Relaxed structures: Mn4Co8Ga3Al

In Mn4Co8Ga3Al, one Ga atom in 9 (site 2 of 2) was replaced by Li or Tl. All runs used one cell of 48 atoms, in which the atoms and the lattice relaxed.

Mn4Co8Ga3Al (R-3m), spin-polarized, relaxed in PBEsol:
{"group": "R-3m", "cell": {"a": 3.982, "c": 39.016}, "sites": [["Al", "3b", 0, 0, 0.5], ["Co", "6c", 0, 0, 0.0625], ["Co", "6c", 0, 0, 0.1874], ["Co", "6c", 0, 0, 0.3125], ["Co", "6c", 0, 0, 0.4377], ["Ga", "3a", 0, 0, 0], ["Ga", "6c", 0, 0, 0.2499], ["Mn", "6c", 0, 0, 0.1251], ["Mn", "6c", 0, 0, 0.375]]}

Mn4Co8Ga3Al (started in R-3m), spin-polarized, relaxed in r2SCAN:
{"group": "C2/m", "cell": {"a": 6.945, "b": 4.013, "c": 13.309, "beta": 100.08}, "sites": [["Al", "2d", 0, 0.5, 0.5], ["Co", "4i", 0.0624, 0.5, 0.687], ["Co", "4i", 0.0626, 0, 0.1876], ["Co", "4i", 0.1874, 0, 0.5622], ["Co", "4i", 0.1875, 0.5, 0.0626], ["Ga", "2a", 0, 0, 0], ["Ga", "4i", 0.2499, 0, 0.7495], ["Mn", "4i", 0.125, 0.5, 0.8751], ["Mn", "4i", 0.1252, 0, 0.3758]]}

Li substituting for Ga (site 2 of 2) in Mn4Co8Ga3Al (R-3m), 1 in 9, spin-polarized, relaxed in PBEsol:
48
Lattice="-5.96 -3.441 0.0006 5.9596 -3.4402 -0.0003 1.9857 1.1464 12.9765" pbc="T T T"
Co -3.979 -2.297 0.81
Co 0.006 -2.298 0.81
Co 3.972 -2.286 0.809
Mn 0 -4.589 1.62
Mn -1.986 -1.147 1.603
Mn 1.985 -1.146 1.62
Co -1.987 -3.438 2.43
Co 1.988 -3.442 2.43
Co -0.003 -0.002 2.437
Ga -3.974 -2.294 3.248
Ga 0.001 -2.296 3.248
Ga 3.972 -2.292 3.248
Co 0 -4.59 4.067
Co -1.985 -1.146 4.059
Co 1.984 -1.146 4.067
Mn -1.987 -3.44 4.875
Mn 1.987 -3.441 4.875
Mn -0.001 -0.001 4.889
Co -3.969 -2.292 5.686
Co 0 -2.3 5.686
Co 3.967 -2.29 5.686
Al -0.001 -4.594 6.501
Al -1.982 -1.144 6.498
Al 1.981 -1.144 6.501
Co -1.987 -3.441 7.292
Co 1.986 -3.441 7.292
Co -0.001 0 7.323
Mn -3.978 -2.297 8.122
Mn -0.001 -2.289 8.122
Mn 3.977 -2.296 8.121
Co -0.001 -4.609 8.923
Co -1.969 -1.137 8.922
Co 1.968 -1.137 8.923
Ga -1.988 -3.441 9.73
Ga 1.986 -3.441 9.73
Li -0.001 0 9.725
Co -3.994 -2.306 10.536
Co -0.001 -2.27 10.534
Co 3.993 -2.306 10.533
Mn -0.001 -4.591 11.339
Mn -1.985 -1.146 11.338
Mn 1.983 -1.146 11.338
Co -0.001 0 12.13
Co -1.988 -3.441 12.169
Co 1.985 -3.442 12.169
Ga -0.001 -2.287 12.965
Ga 3.978 -2.298 12.964
Ga 1.979 1.143 12.968

Li substituting for Ga (site 2 of 2) in Mn4Co8Ga3Al (R-3m), 1 in 9, spin-polarized, relaxed in r2SCAN:
48
Lattice="-6.0107 -3.4703 -0.0015 6.0118 -3.4722 0.0007 2.006 1.1582 13.0922" pbc="T T T"
Co -4.01 -2.315 0.821
Co 0.005 -2.316 0.822
Co 4.008 -2.31 0.823
Mn 0.001 -4.628 1.634
Mn -2.003 -1.156 1.622
Mn 2.004 -1.157 1.635
Co -2.003 -3.469 2.452
Co 2.006 -3.472 2.453
Co -0.001 0 2.457
Ga -4.007 -2.313 3.279
Ga 0.001 -2.315 3.279
Ga 4.008 -2.313 3.28
Co 0.001 -4.629 4.1
Co -2.002 -1.156 4.095
Co 2.004 -1.156 4.101
Mn -2.003 -3.47 4.92
Mn 2.005 -3.471 4.921
Mn 0 0 4.929
Co -4.004 -2.312 5.728
Co 0.001 -2.317 5.729
Co 4.006 -2.312 5.73
Al 0.002 -4.632 6.553
Al -1.999 -1.154 6.551
Al 2.001 -1.155 6.554
Co -2.002 -3.47 7.357
Co 2.006 -3.471 7.358
Co 0.001 0 7.377
Mn -4.009 -2.314 8.179
Mn 0.002 -2.31 8.179
Mn 4.012 -2.315 8.18
Co 0.002 -4.644 9.004
Co -1.987 -1.147 9.003
Co 1.991 -1.149 9.005
Ga -2.002 -3.469 9.813
Ga 2.007 -3.471 9.813
Li 0.002 0.001 9.807
Co -4.023 -2.323 10.627
Co 0.003 -2.293 10.627
Co 4.028 -2.323 10.628
Mn 0.003 -4.626 11.449
Mn -2.002 -1.156 11.449
Mn 2.007 -1.157 11.45
Co 0.003 0.002 12.247
Co -2.001 -3.469 12.276
Co 2.007 -3.47 12.276
Ga 0.003 -2.307 13.084
Ga 4.015 -2.316 13.085
Ga 2.002 1.156 13.086

Tl substituting for Ga (site 2 of 2) in Mn4Co8Ga3Al (R-3m), 1 in 9, spin-polarized, relaxed in PBEsol:
48
Lattice="-6.0011 -3.4648 0.0003 6.0012 -3.4649 -0.0001 1.9999 1.1547 13.0763" pbc="T T T"
Ga -5.986 -3.456 0.019
Ga -2.001 -3.483 0.028
Ga 1.985 -3.456 0.028
Co -3.991 -2.304 0.834
Co -0.011 -2.302 0.834
Co 4.002 -2.323 0.833
Mn 0 -4.618 1.636
Mn 2.002 -1.156 1.635
Mn -2.002 -1.156 1.672
Co 0.002 0.001 2.449
Co -2.001 -3.468 2.465
Co 1.998 -3.464 2.465
Ga -4.001 -2.31 3.272
Ga -0.002 -2.307 3.272
Ga 4.002 -2.313 3.272
Co 0 -4.617 4.08
Co -2.002 -1.156 4.098
Co 2.003 -1.156 4.08
Mn -2 -3.467 4.906
Mn 1.999 -3.464 4.906
Mn 0.002 0.001 4.876
Co -4.008 -2.314 5.71
Co -0.002 -2.299 5.71
Co 4.009 -2.317 5.71
Al 0 -4.605 6.51
Al -2.013 -1.162 6.519
Al 2.013 -1.162 6.51
Co 0.001 0.001 7.234
Co -2 -3.466 7.34
Co 1.999 -3.464 7.34
Mn -4.007 -2.313 8.136
Mn 0 -2.303 8.137
Mn 4.007 -2.314 8.137
Co 0 -4.531 8.938
Co -2.079 -1.2 8.942
Co 2.078 -1.2 8.938
Ga -2 -3.466 9.802
Ga 1.999 -3.464 9.802
Tl 0 0 9.81
Co -0.001 -2.404 10.668
Co -3.919 -2.263 10.664
Co 3.919 -2.263 10.668
Mn 0 -4.629 11.473
Mn -1.994 -1.151 11.474
Mn 1.992 -1.15 11.472
Co -2 -3.466 12.265
Co 2 -3.464 12.264
Co -0.002 -0.001 12.387

Tl substituting for Ga (site 2 of 2) in Mn4Co8Ga3Al (R-3m), 1 in 9, spin-polarized, relaxed in r2SCAN:
48
Lattice="-6.0503 -3.4931 -0.0045 6.0534 -3.4985 0.0022 2.024 1.1686 13.1908" pbc="T T T"
Ga -6.038 -3.486 0.019
Ga -2.016 -3.509 0.026
Ga 2.006 -3.49 0.028
Co -4.025 -2.324 0.844
Co -0.008 -2.324 0.846
Co 4.037 -2.343 0.848
Mn 0.003 -4.659 1.65
Mn -2.017 -1.164 1.678
Mn 2.02 -1.166 1.652
Co -2.015 -3.493 2.482
Co 2.021 -3.497 2.484
Co 0 0 2.475
Ga -4.032 -2.328 3.301
Ga 0.003 -2.329 3.303
Ga 4.038 -2.331 3.305
Co 0.005 -4.659 4.116
Co -2.015 -1.163 4.125
Co 2.02 -1.165 4.118
Mn -2.013 -3.494 4.947
Mn 2.021 -3.494 4.949
Mn 0.004 0.002 4.926
Co -4.036 -2.33 5.749
Co 0.004 -2.321 5.752
Co 4.045 -2.335 5.754
Al 0.006 -4.648 6.565
Al -2.023 -1.168 6.569
Al 2.031 -1.169 6.567
Co 0.004 0.002 7.314
Co -2.011 -3.493 7.397
Co 2.023 -3.494 7.399
Mn -4.025 -2.324 8.192
Mn 0.006 -2.332 8.195
Mn 4.036 -2.327 8.197
Co 0.007 -4.582 9.02
Co -2.077 -1.199 9.022
Co 2.089 -1.202 9.023
Ga -2.01 -3.492 9.881
Ga 2.024 -3.494 9.883
Tl 0.005 0.003 9.893
Co -3.958 -2.285 10.75
Co 0.007 -2.408 10.753
Co 3.971 -2.288 10.756
Mn 0.008 -4.654 11.579
Mn -2.014 -1.163 11.58
Mn 2.027 -1.164 11.582
Co -2.009 -3.492 12.373
Co 2.025 -3.492 12.375
Co 0.007 0.004 12.478
